Relaxed structures from a DFT study of Ta at the Σ9 (221)[1-10] symmetric tilt grain boundary in fcc Cu

They can include metastable forms and reference structures, such as a clean host or a free molecule. Learned potentials proposed many of the starting structures, and made any amorphous part.

A periodic cell (Cu159Ta), relaxed in r2SCAN with the first 24 atoms held:
160
Lattice="5.0567 7.5851 0 -5.0567 7.5851 0 0 0 24.3459" pbc="T T T"
Cu 0 0.867 0.545
Cu -2.528 8.452 0.545
Cu 0 8.452 0.545
Cu 2.528 8.452 0.545
Cu -1.264 2.915 1.049
Cu 1.264 2.915 1.049
Cu -1.264 10.5 1.049
Cu 1.264 10.5 1.049
Cu -2.529 5.087 1.557
Cu 0 5.087 1.557
Cu 2.529 5.087 1.557
Cu 0 12.672 1.557
Cu -3.793 8.88 22.789
Cu -1.264 8.88 22.789
Cu 1.264 8.88 22.789
Cu 3.793 8.88 22.789
Cu -2.529 6.708 23.297
Cu 0 6.707 23.297
Cu 2.529 6.708 23.297
Cu 0 14.293 23.297
Cu -1.264 4.66 23.801
Cu 1.264 4.66 23.801
Cu -1.264 12.245 23.801
Cu 1.264 12.245 23.801
Cu -3.789 7.137 2.205
Cu -1.261 7.133 2.201
Cu 1.268 7.138 2.206
Cu 3.796 7.14 2.208
Cu -2.524 9.253 2.846
Cu 0.01 9.252 2.846
Cu 0.007 1.668 2.855
Cu 2.536 9.253 2.855
Cu -1.257 3.799 3.379
Cu 1.271 3.8 3.379
Cu -1.257 11.386 3.372
Cu 1.272 11.384 3.379
Cu -2.52 5.889 3.974
Cu 0.009 5.889 3.975
Cu 2.538 5.895 3.973
Cu 0.009 13.479 3.972
Cu -3.782 7.979 4.605
Cu -1.252 7.98 4.58
Cu 1.277 7.979 4.605
Cu 3.805 7.984 4.612
Cu 0.012 2.52 5.186
Cu -2.514 10.099 5.167
Cu 0.013 10.099 5.168
Cu 2.544 10.105 5.187
Cu -1.249 12.216 5.741
Cu -1.25 4.626 5.761
Cu 1.279 4.629 5.751
Cu 1.28 12.214 5.751
Cu -2.501 6.722 6.364
Cu 0.009 6.721 6.365
Cu 2.547 6.719 6.377
Cu 0.019 14.305 6.377
Cu -1.246 8.805 6.941
Cu -3.778 8.814 6.969
Cu 1.287 8.813 6.972
Cu 3.811 8.817 6.984
Cu 0.02 3.362 7.544
Cu -2.51 10.936 7.497
Cu 0.022 10.936 7.496
Cu 2.549 10.946 7.543
Cu 1.263 5.475 8.125
Cu -1.241 13.048 8.129
Cu 1.313 13.059 8.123
Cu -1.24 5.461 8.164
Cu -2.51 7.534 8.773
Cu 0.029 7.535 8.774
Cu 2.557 7.527 8.789
Cu 0.021 15.112 8.787
Cu -1.237 2.086 9.309
Cu 1.288 2.087 9.298
Cu -1.236 9.649 9.256
Cu 1.296 9.672 9.302
Cu 2.508 4.223 9.818
Cu 0.079 11.806 9.815
Cu -2.48 4.221 9.935
Cu 0.013 4.221 9.936
Cu -3.767 6.24 10.616
Cu 1.298 6.241 10.62
Cu -1.235 6.279 10.616
Cu 3.823 6.168 10.652
Cu 0.023 0.819 11.107
Cu -2.497 8.444 11.122
Cu 0.044 8.444 11.125
Cu 2.58 8.403 11.11
Cu -1.229 2.885 11.623
Cu 1.242 2.897 11.613
Cu 1.357 10.485 11.617
Ta -1.23 10.676 11.641
Cu -2.513 6.705 12.719
Cu 0.019 6.704 12.72
Cu 2.549 6.696 12.738
Cu 0.017 14.281 12.737
Cu -1.247 4.655 13.206
Cu 1.306 4.654 13.216
Cu 1.258 12.24 13.22
Cu -1.245 12.318 13.463
Cu 0.013 2.496 13.747
Cu 2.563 10.081 13.747
Cu -2.534 10.085 13.792
Cu 0.057 10.083 13.796
Cu -3.772 8.021 14.405
Cu -1.244 8.037 14.388
Cu 1.282 8.018 14.406
Cu 3.812 8.019 14.407
Cu -2.503 5.908 15.033
Cu 0.009 5.907 15.033
Cu 2.514 5.942 15.104
Cu 0.049 13.53 15.105
Cu -1.246 3.776 15.563
Cu 1.276 3.784 15.584
Cu 1.287 11.371 15.587
Cu -1.246 11.352 15.662
Cu 0.021 1.684 16.173
Cu -2.514 9.259 16.195
Cu 0.016 9.257 16.197
Cu 2.539 9.27 16.173
Cu -3.762 7.184 16.825
Cu -1.251 7.174 16.802
Cu 1.262 7.182 16.825
Cu 3.806 7.186 16.826
Cu -2.512 5.049 17.374
Cu 0.01 5.049 17.374
Cu 2.538 5.055 17.405
Cu 0.017 12.641 17.405
Cu -1.252 2.939 17.954
Cu 1.279 2.941 17.964
Cu -1.252 10.518 17.991
Cu 1.274 10.526 17.964
Cu 0.012 0.855 18.586
Cu -2.513 8.436 18.597
Cu 0.006 8.435 18.598
Cu 2.537 8.44 18.587
Cu -3.78 6.33 19.172
Cu -1.255 6.326 19.162
Cu 1.271 6.33 19.172
Cu 3.802 6.334 19.181
Cu -2.52 4.2 19.732
Cu 0.008 4.2 19.731
Cu 2.537 4.202 19.749
Cu 0.008 11.787 19.749
Cu -1.259 2.11 20.365
Cu 1.27 2.11 20.366
Cu -1.258 9.696 20.381
Cu 1.27 9.695 20.367
Cu 0.006 0.019 20.97
Cu -2.522 7.601 20.971
Cu 0.004 7.601 20.972
Cu 2.534 7.605 20.97
Cu -1.26 5.465 21.489
Cu 1.268 5.467 21.494
Cu -1.259 13.054 21.501
Cu 1.27 13.052 21.494
Cu 0.002 3.349 22.134
Cu -2.529 10.933 22.142
Cu 0.004 10.934 22.142
Cu 2.531 10.934 22.134

A slab (Cu159Ta), relaxed in r2SCAN with the first 24 atoms held:
160
Lattice="5.0567 7.5851 0 -5.0567 7.5851 0 0 0 36.21" pbc="T T F"
Cu -3.795 8.882 16.549
Cu -1.267 8.882 16.549
Cu 1.262 8.882 16.549
Cu 3.79 8.882 16.549
Cu -2.531 6.708 17.066
Cu -0.002 6.707 17.066
Cu 2.526 6.708 17.066
Cu -0.002 14.293 17.066
Cu -1.267 4.665 17.564
Cu 1.262 4.665 17.564
Cu -1.267 12.25 17.564
Cu 1.262 12.25 17.564
Cu -0.002 0.872 18.65
Cu -2.531 8.457 18.65
Cu -0.002 8.457 18.65
Cu 2.526 8.457 18.65
Cu -1.267 2.915 19.148
Cu 1.262 2.915 19.148
Cu -1.267 10.5 19.148
Cu 1.262 10.5 19.148
Cu -2.531 5.089 19.665
Cu -0.002 5.089 19.665
Cu 2.526 5.089 19.665
Cu -0.002 12.674 19.665
Cu -2.525 6.701 6.481
Cu 0.003 6.7 6.48
Cu 2.531 6.701 6.481
Cu 0.003 14.286 6.482
Cu -1.261 4.63 6.992
Cu 1.267 4.629 6.991
Cu -1.261 12.215 6.992
Cu 1.267 12.215 6.993
Cu 0.003 2.544 7.545
Cu -2.525 10.129 7.545
Cu 0.003 10.129 7.545
Cu 2.531 10.129 7.545
Cu -3.789 8.056 8.107
Cu -1.261 8.055 8.107
Cu 1.267 8.055 8.107
Cu 3.795 8.055 8.108
Cu -2.525 5.918 8.775
Cu 0.003 5.918 8.774
Cu 2.532 5.918 8.775
Cu 0.003 13.503 8.776
Cu -1.262 3.784 9.338
Cu 1.267 3.784 9.338
Cu -1.262 11.369 9.339
Cu 1.266 11.369 9.339
Cu 0.003 1.676 9.928
Cu -2.525 9.261 9.928
Cu 0.003 9.261 9.928
Cu 2.531 9.261 9.928
Cu -3.79 7.175 10.537
Cu -1.262 7.174 10.537
Cu 1.266 7.175 10.537
Cu 3.795 7.174 10.537
Cu -2.528 5.054 11.121
Cu 0.001 5.054 11.121
Cu 2.53 5.055 11.122
Cu 0.001 12.64 11.122
Cu -1.264 2.941 11.711
Cu 1.265 2.941 11.711
Cu -1.264 10.526 11.712
Cu 1.264 10.525 11.711
Cu 0 0.848 12.33
Cu -2.528 8.433 12.33
Cu 0 8.433 12.331
Cu 2.529 8.433 12.33
Cu -3.791 6.33 12.911
Cu -1.263 6.329 12.912
Cu 1.265 6.33 12.91
Cu 3.793 6.33 12.913
Cu -2.528 4.203 13.487
Cu 0 4.203 13.486
Cu 2.528 4.203 13.487
Cu 0 11.789 13.487
Cu -1.264 2.109 14.117
Cu 1.264 2.109 14.117
Cu -1.264 9.694 14.118
Cu 1.265 9.694 14.117
Cu 0 0.018 14.721
Cu -2.529 7.602 14.721
Cu 0 7.602 14.722
Cu 2.527 7.603 14.722
Cu -1.265 5.471 15.247
Cu 1.263 5.471 15.246
Cu -1.265 13.056 15.247
Cu 1.263 13.057 15.246
Cu -0.002 3.353 15.89
Cu -2.53 10.938 15.889
Cu -0.001 10.938 15.89
Cu 2.528 10.938 15.89
Cu -3.795 7.143 20.324
Cu -1.266 7.144 20.308
Cu 1.263 7.143 20.323
Cu 3.791 7.146 20.329
Cu -0.003 1.676 20.969
Cu -2.53 9.26 20.967
Cu -0.002 9.26 20.967
Cu 2.527 9.261 20.969
Cu -1.266 3.806 21.492
Cu 1.262 3.808 21.491
Cu -1.266 11.394 21.488
Cu 1.263 11.393 21.492
Cu -2.525 5.903 22.089
Cu -0.005 5.903 22.089
Cu 2.528 5.901 22.098
Cu -0.002 13.486 22.098
Cu -3.794 7.995 22.73
Cu -1.266 7.989 22.72
Cu 1.263 7.995 22.729
Cu 3.792 7.994 22.737
Cu 0 2.533 23.307
Cu -2.529 10.12 23.299
Cu -0.001 10.122 23.299
Cu 2.527 10.118 23.306
Cu -1.265 4.64 23.878
Cu 1.257 4.644 23.873
Cu -1.265 12.226 23.883
Cu 1.271 12.229 23.873
Cu -2.533 6.727 24.501
Cu 0.003 6.727 24.5
Cu 2.527 6.728 24.508
Cu -0.001 14.314 24.508
Cu -3.793 8.843 25.097
Cu -1.264 8.83 25.087
Cu 1.264 8.843 25.097
Cu 3.792 8.843 25.105
Cu -0.008 3.391 25.672
Cu -2.534 10.966 25.671
Cu 0.007 10.966 25.67
Cu 2.538 10.976 25.671
Cu -1.264 5.477 26.282
Cu 1.271 5.456 26.286
Cu -1.263 13.048 26.299
Cu 1.258 13.042 26.286
Cu -2.554 7.551 26.895
Cu 0.026 7.552 26.895
Cu 2.538 7.565 26.889
Cu -0.01 15.151 26.889
Cu -1.263 2.134 27.439
Cu 1.215 2.122 27.431
Cu 1.315 9.707 27.431
Ta -1.264 9.707 27.618
Cu -2.519 4.286 28.114
Cu -0.008 4.287 28.114
Cu 2.512 4.323 28.152
Cu 0.018 11.908 28.151
Cu -3.79 6.365 28.692
Cu -1.264 6.354 28.689
Cu 1.262 6.365 28.691
Cu 3.793 6.357 28.711
Cu -0.017 0.842 29.243
Cu 2.545 8.427 29.242
Cu -2.544 8.387 29.407
Cu 0.014 8.387 29.408
Cu -1.264 2.926 29.733
Cu 1.268 2.905 29.716
Cu 1.26 10.49 29.715
Cu -1.264 10.569 29.935

A slab (Cu159Ta), relaxed in r2SCAN with the first 24 atoms held:
160
Lattice="5.0567 7.5851 0 -5.0567 7.5851 0 0 0 36.21" pbc="T T F"
Cu -3.795 8.882 16.549
Cu -1.267 8.882 16.549
Cu 1.262 8.882 16.549
Cu 3.79 8.882 16.549
Cu -2.531 6.708 17.066
Cu -0.002 6.707 17.066
Cu 2.526 6.708 17.066
Cu -0.002 14.293 17.066
Cu -1.267 4.665 17.564
Cu 1.262 4.665 17.564
Cu -1.267 12.25 17.564
Cu 1.262 12.25 17.564
Cu -0.002 0.872 18.65
Cu -2.531 8.457 18.65
Cu -0.002 8.457 18.65
Cu 2.526 8.457 18.65
Cu -1.267 2.915 19.148
Cu 1.262 2.915 19.148
Cu -1.267 10.5 19.148
Cu 1.262 10.5 19.148
Cu -2.531 5.089 19.665
Cu -0.002 5.089 19.665
Cu 2.526 5.089 19.665
Cu -0.002 12.674 19.665
Cu -2.526 6.701 6.481
Cu 0.003 6.701 6.481
Cu 2.531 6.701 6.482
Cu 0.002 14.286 6.481
Cu -1.262 4.63 6.991
Cu 1.267 4.63 6.992
Cu -1.262 12.215 6.992
Cu 1.267 12.215 6.991
Cu 0.002 2.544 7.545
Cu -2.526 10.129 7.544
Cu 0.003 10.129 7.545
Cu 2.531 10.129 7.545
Cu -3.79 8.055 8.108
Cu -1.262 8.055 8.108
Cu 1.267 8.056 8.108
Cu 3.795 8.056 8.108
Cu -2.526 5.918 8.774
Cu 0.003 5.918 8.775
Cu 2.531 5.918 8.775
Cu 0.002 13.503 8.775
Cu -1.262 3.784 9.338
Cu 1.266 3.784 9.338
Cu -1.262 11.369 9.338
Cu 1.266 11.369 9.338
Cu 0.002 1.676 9.928
Cu -2.526 9.261 9.927
Cu 0.002 9.261 9.928
Cu 2.531 9.261 9.928
Cu -3.791 7.174 10.537
Cu -1.263 7.175 10.537
Cu 1.266 7.175 10.537
Cu 3.794 7.174 10.537
Cu -2.528 5.055 11.12
Cu 0.001 5.055 11.122
Cu 2.529 5.054 11.121
Cu 0.001 12.64 11.122
Cu -1.264 2.941 11.711
Cu 1.264 2.941 11.711
Cu -1.264 10.526 11.711
Cu 1.264 10.526 11.711
Cu 0 0.847 12.331
Cu -2.528 8.433 12.33
Cu 0 8.432 12.33
Cu 2.528 8.434 12.33
Cu -3.792 6.33 12.911
Cu -1.264 6.33 12.911
Cu 1.265 6.329 12.911
Cu 3.793 6.329 12.911
Cu -2.528 4.203 13.485
Cu 0 4.203 13.487
Cu 2.528 4.203 13.487
Cu 0 11.788 13.487
Cu -1.264 2.109 14.117
Cu 1.263 2.109 14.117
Cu -1.264 9.693 14.117
Cu 1.264 9.694 14.117
Cu -0.001 0.017 14.721
Cu -2.53 7.603 14.721
Cu 0 7.602 14.722
Cu 2.528 7.603 14.72
Cu -1.266 5.471 15.246
Cu 1.264 5.471 15.247
Cu -1.266 13.057 15.248
Cu 1.263 13.056 15.247
Cu -0.001 3.353 15.89
Cu -2.53 10.938 15.889
Cu -0.001 10.938 15.89
Cu 2.527 10.937 15.889
Cu -3.794 7.144 20.326
Cu -1.266 7.144 20.326
Cu 1.263 7.145 20.327
Cu 3.791 7.145 20.327
Cu -0.002 1.677 20.969
Cu -2.53 9.261 20.966
Cu 0 9.262 20.969
Cu 2.527 9.264 20.969
Cu -1.267 3.811 21.495
Cu 1.265 3.814 21.487
Cu -1.267 11.399 21.486
Cu 1.265 11.397 21.495
Cu -2.529 5.903 22.102
Cu -0.001 5.904 22.103
Cu 2.527 5.901 22.093
Cu -0.001 13.489 22.102
Cu -3.794 7.995 22.731
Cu -1.264 7.995 22.732
Cu 1.265 7.997 22.734
Cu 3.791 7.998 22.734
Cu 0.006 2.543 23.295
Cu -2.527 10.124 23.298
Cu -0.004 10.128 23.295
Cu 2.529 10.127 23.312
Cu -1.265 4.644 23.89
Cu 1.26 4.639 23.878
Cu -1.259 12.224 23.878
Cu 1.265 12.229 23.89
Cu -2.528 6.735 24.512
Cu -0.002 6.739 24.517
Cu 2.53 6.718 24.509
Cu 0.004 14.325 24.517
Cu 1.263 8.847 25.102
Cu 3.797 8.847 25.101
Cu -3.785 8.859 25.091
Cu -1.269 8.859 25.091
Cu -0.009 3.374 25.671
Cu -2.528 10.979 25.671
Cu 0.01 10.958 25.671
Cu 2.53 10.972 25.695
Cu 1.232 5.443 26.295
Cu -1.275 5.468 26.302
Cu -1.23 13.028 26.295
Cu 1.276 13.053 26.301
Cu -5.009 7.58 26.901
Cu -2.527 7.593 26.88
Cu -0.044 7.58 26.901
Ta 2.53 7.546 27.059
Cu 1.273 2.158 27.442
Cu -1.269 9.744 27.442
Cu -1.247 2.191 27.48
Cu 1.251 9.776 27.48
Cu -2.527 4.292 28.146
Cu 0 4.301 28.126
Cu 2.529 4.303 28.114
Cu 0.002 11.887 28.126
Cu -3.775 6.359 28.702
Cu -1.281 6.359 28.703
Cu 1.242 6.306 28.893
Cu 3.814 6.304 28.896
Cu -0.013 0.87 29.23
Cu -2.528 8.461 29.223
Cu 0.013 8.456 29.231
Cu 2.528 8.45 29.456
Cu 1.264 2.941 29.744
Cu -1.264 10.527 29.744
Cu -1.254 2.978 29.778
Cu 1.256 10.564 29.778

A slab (Cu159Ta), relaxed in r2SCAN with the first 24 atoms held:
160
Lattice="5.0567 7.5851 0 -5.0567 7.5851 0 0 0 36.21" pbc="T T F"
Cu -3.795 8.882 16.549
Cu -1.267 8.882 16.549
Cu 1.262 8.882 16.549
Cu 3.79 8.882 16.549
Cu -2.531 6.708 17.066
Cu -0.002 6.707 17.066
Cu 2.526 6.708 17.066
Cu -0.002 14.293 17.066
Cu -1.267 4.665 17.564
Cu 1.262 4.665 17.564
Cu -1.267 12.25 17.564
Cu 1.262 12.25 17.564
Cu -0.002 0.872 18.65
Cu -2.531 8.457 18.65
Cu -0.002 8.457 18.65
Cu 2.526 8.457 18.65
Cu -1.267 2.915 19.148
Cu 1.262 2.915 19.148
Cu -1.267 10.5 19.148
Cu 1.262 10.5 19.148
Cu -2.531 5.089 19.665
Cu -0.002 5.089 19.665
Cu 2.526 5.089 19.665
Cu -0.002 12.674 19.665
Cu -2.526 6.702 6.481
Cu 0.002 6.702 6.481
Cu 2.531 6.701 6.481
Cu 0.002 14.286 6.481
Cu -1.262 4.63 6.992
Cu 1.267 4.63 6.992
Cu -1.262 12.215 6.991
Cu 1.266 12.215 6.992
Cu 0.003 2.544 7.545
Cu -2.526 10.129 7.545
Cu 0.003 10.129 7.545
Cu 2.531 10.13 7.546
Cu -3.79 8.056 8.108
Cu -1.262 8.056 8.108
Cu 1.267 8.056 8.107
Cu 3.795 8.056 8.107
Cu -2.526 5.919 8.775
Cu 0.003 5.919 8.775
Cu 2.531 5.919 8.775
Cu 0.003 13.504 8.775
Cu -1.262 3.784 9.339
Cu 1.266 3.785 9.339
Cu -1.262 11.37 9.339
Cu 1.266 11.37 9.339
Cu 0.003 1.676 9.928
Cu -2.526 9.261 9.928
Cu 0.002 9.261 9.928
Cu 2.531 9.261 9.927
Cu -3.791 7.175 10.537
Cu -1.262 7.175 10.537
Cu 1.266 7.175 10.537
Cu 3.795 7.175 10.537
Cu -2.528 5.055 11.122
Cu 0 5.056 11.121
Cu 2.529 5.055 11.121
Cu 0.001 12.641 11.121
Cu -1.264 2.941 11.711
Cu 1.265 2.941 11.711
Cu -1.264 10.526 11.711
Cu 1.265 10.526 11.711
Cu 0 0.848 12.332
Cu -2.528 8.434 12.33
Cu 0 8.433 12.332
Cu 2.529 8.433 12.329
Cu -3.791 6.33 12.912
Cu -1.264 6.331 12.912
Cu 1.265 6.33 12.911
Cu 3.794 6.33 12.911
Cu -2.528 4.203 13.487
Cu 0 4.203 13.486
Cu 2.528 4.203 13.486
Cu 0.001 11.789 13.486
Cu -1.265 2.109 14.117
Cu 1.264 2.109 14.117
Cu -1.264 9.694 14.117
Cu 1.265 9.694 14.117
Cu -0.001 0.017 14.723
Cu -2.529 7.604 14.722
Cu 0 7.603 14.723
Cu 2.528 7.603 14.72
Cu -1.265 5.471 15.247
Cu 1.263 5.471 15.247
Cu -1.265 13.056 15.247
Cu 1.263 13.056 15.247
Cu -0.001 3.353 15.888
Cu -2.529 10.939 15.891
Cu -0.001 10.938 15.889
Cu 2.527 10.938 15.891
Cu -3.795 7.144 20.323
Cu -1.265 7.144 20.324
Cu 1.263 7.145 20.323
Cu 3.791 7.145 20.323
Cu -0.003 1.677 20.969
Cu -2.53 9.265 20.954
Cu -0.001 9.262 20.969
Cu 2.526 9.265 20.97
Cu -1.266 3.81 21.496
Cu 1.261 3.808 21.492
Cu -1.264 11.394 21.492
Cu 1.262 11.394 21.497
Cu -2.53 5.899 22.1
Cu -0.001 5.902 22.099
Cu 2.527 5.899 22.092
Cu -0.001 13.487 22.099
Cu -3.787 7.999 22.719
Cu -1.27 7.998 22.719
Cu 1.266 7.999 22.729
Cu 3.791 7.999 22.73
Cu -0.002 2.537 23.31
Cu -2.529 10.12 23.291
Cu 0.002 10.123 23.311
Cu 2.529 10.124 23.311
Cu -1.265 4.639 23.894
Cu 1.26 4.637 23.879
Cu -1.262 12.223 23.88
Cu 1.262 12.224 23.894
Cu -2.528 6.734 24.509
Cu -0.01 6.743 24.489
Cu 2.528 6.736 24.494
Cu 0.01 14.328 24.49
Cu -3.794 8.844 25.084
Cu -1.264 8.845 25.083
Cu 1.265 8.846 25.103
Cu 3.791 8.847 25.102
Cu -0.003 3.384 25.701
Cu -2.528 10.95 25.672
Cu 0.004 10.97 25.703
Cu 2.528 10.964 25.691
Cu -1.268 5.474 26.296
Cu 1.248 5.476 26.262
Cu -1.244 13.061 26.262
Cu 1.272 13.059 26.296
Cu -2.529 7.583 26.887
Cu 0.003 7.568 26.871
Cu 2.529 7.565 26.893
Cu -0.003 15.153 26.872
Cu 1.232 2.093 27.449
Cu -1.232 9.679 27.45
Cu -1.275 2.116 27.458
Cu 1.274 9.701 27.458
Cu -2.528 4.266 28.114
Cu -0.039 4.276 28.168
Ta 2.529 4.252 28.182
Cu 0.04 11.861 28.168
Cu -3.782 6.357 28.692
Cu -1.275 6.358 28.692
Cu 1.23 6.385 28.72
Cu 3.825 6.385 28.722
Cu 0 0.857 29.237
Cu 0 8.442 29.237
Cu -2.529 8.452 29.239
Cu 2.528 8.42 29.272
Cu -1.284 2.904 29.762
Cu 1.283 10.488 29.763
Cu 1.235 2.888 29.887
Cu -1.235 10.472 29.887

A slab (Cu159Ta), relaxed in r2SCAN with the first 24 atoms held:
160
Lattice="5.0567 7.5851 0 -5.0567 7.5851 0 0 0 36.21" pbc="T T F"
Cu -3.795 8.882 16.549
Cu -1.267 8.882 16.549
Cu 1.262 8.882 16.549
Cu 3.79 8.882 16.549
Cu -2.531 6.708 17.066
Cu -0.002 6.707 17.066
Cu 2.526 6.708 17.066
Cu -0.002 14.293 17.066
Cu -1.267 4.665 17.564
Cu 1.262 4.665 17.564
Cu -1.267 12.25 17.564
Cu 1.262 12.25 17.564
Cu -0.002 0.872 18.65
Cu -2.531 8.457 18.65
Cu -0.002 8.457 18.65
Cu 2.526 8.457 18.65
Cu -1.267 2.915 19.148
Cu 1.262 2.915 19.148
Cu -1.267 10.5 19.148
Cu 1.262 10.5 19.148
Cu -2.531 5.089 19.665
Cu -0.002 5.089 19.665
Cu 2.526 5.089 19.665
Cu -0.002 12.674 19.665
Cu -2.526 6.701 6.482
Cu 0.003 6.701 6.481
Cu 2.531 6.7 6.482
Cu 0.003 14.286 6.482
Cu -1.261 4.63 6.992
Cu 1.267 4.63 6.992
Cu -1.262 12.214 6.992
Cu 1.267 12.215 6.992
Cu 0.003 2.544 7.545
Cu -2.525 10.129 7.545
Cu 0.003 10.129 7.545
Cu 2.531 10.129 7.546
Cu -3.789 8.056 8.108
Cu -1.261 8.056 8.108
Cu 1.267 8.056 8.108
Cu 3.795 8.056 8.108
Cu -2.525 5.918 8.776
Cu 0.003 5.919 8.775
Cu 2.532 5.918 8.775
Cu 0.003 13.503 8.775
Cu -1.261 3.784 9.339
Cu 1.267 3.784 9.339
Cu -1.262 11.369 9.339
Cu 1.267 11.369 9.339
Cu 0.003 1.676 9.928
Cu -2.526 9.261 9.928
Cu 0.003 9.261 9.928
Cu 2.531 9.261 9.928
Cu -3.79 7.175 10.538
Cu -1.262 7.175 10.537
Cu 1.266 7.175 10.537
Cu 3.795 7.175 10.537
Cu -2.527 5.055 11.122
Cu 0.001 5.055 11.121
Cu 2.529 5.055 11.122
Cu 0.001 12.64 11.121
Cu -1.263 2.941 11.712
Cu 1.265 2.941 11.711
Cu -1.263 10.526 11.711
Cu 1.265 10.526 11.712
Cu 0 0.848 12.33
Cu -2.528 8.433 12.33
Cu 0.001 8.433 12.331
Cu 2.529 8.433 12.331
Cu -3.792 6.33 12.912
Cu -1.263 6.33 12.912
Cu 1.265 6.33 12.911
Cu 3.794 6.33 12.911
Cu -2.528 4.203 13.488
Cu 0 4.204 13.487
Cu 2.529 4.203 13.486
Cu 0 11.789 13.487
Cu -1.264 2.109 14.118
Cu 1.264 2.109 14.117
Cu -1.264 9.694 14.117
Cu 1.265 9.694 14.118
Cu -0.001 0.018 14.721
Cu -2.529 7.603 14.721
Cu 0 7.603 14.722
Cu 2.528 7.602 14.722
Cu -1.265 5.471 15.247
Cu 1.264 5.471 15.246
Cu -1.265 13.056 15.247
Cu 1.263 13.056 15.247
Cu -0.001 3.353 15.89
Cu -2.529 10.938 15.888
Cu -0.001 10.938 15.89
Cu 2.527 10.938 15.891
Cu -3.796 7.145 20.322
Cu -1.263 7.145 20.322
Cu 1.263 7.145 20.326
Cu 3.791 7.144 20.324
Cu -0.001 1.678 20.968
Cu -2.53 9.264 20.965
Cu -0.001 9.263 20.968
Cu 2.527 9.26 20.968
Cu -1.265 3.808 21.492
Cu 1.264 3.811 21.493
Cu -1.265 11.396 21.493
Cu 1.262 11.393 21.492
Cu -2.53 5.902 22.081
Cu 0 5.901 22.098
Cu 2.527 5.903 22.101
Cu -0.002 13.486 22.098
Cu -3.793 7.994 22.723
Cu -1.263 7.994 22.723
Cu 1.265 7.995 22.733
Cu 3.792 7.994 22.732
Cu 0 2.538 23.305
Cu -2.527 10.125 23.299
Cu 0.002 10.124 23.305
Cu 2.529 10.12 23.304
Cu -1.269 4.645 23.875
Cu 1.264 4.645 23.889
Cu -1.264 12.23 23.889
Cu 1.27 12.231 23.875
Cu -2.527 6.731 24.488
Cu 0.001 6.734 24.512
Cu 2.53 6.733 24.515
Cu 0.001 14.319 24.511
Cu -3.795 8.846 25.077
Cu -1.26 8.847 25.077
Cu 1.266 8.842 25.101
Cu 3.792 8.842 25.101
Cu -0.007 3.387 25.665
Cu -2.527 10.973 25.67
Cu 0.011 10.973 25.665
Cu 2.53 10.969 25.673
Cu -1.264 5.47 26.281
Cu 1.264 5.472 26.298
Cu -1.26 13.056 26.298
Cu 1.269 13.054 26.282
Cu -5.049 7.581 26.899
Cu -2.525 7.566 26.866
Cu -0.002 7.582 26.899
Cu 2.531 7.571 26.898
Cu -1.267 2.126 27.44
Cu 1.268 2.122 27.426
Cu -1.262 9.71 27.426
Cu 1.275 9.711 27.441
Cu 0.007 4.232 28.079
Cu -2.525 4.262 28.107
Cu 2.531 4.257 28.121
Cu 0 11.817 28.078
Cu -3.817 6.284 28.709
Cu -1.232 6.284 28.708
Cu 1.269 6.322 28.697
Cu 3.795 6.322 28.698
Cu 2.532 8.42 29.244
Cu -0.037 0.841 29.278
Ta -2.524 8.434 29.304
Cu 0.044 8.426 29.278
Cu -1.27 2.922 29.742
Cu 1.276 10.507 29.743
Cu 1.242 2.99 29.813
Cu -1.236 10.577 29.814
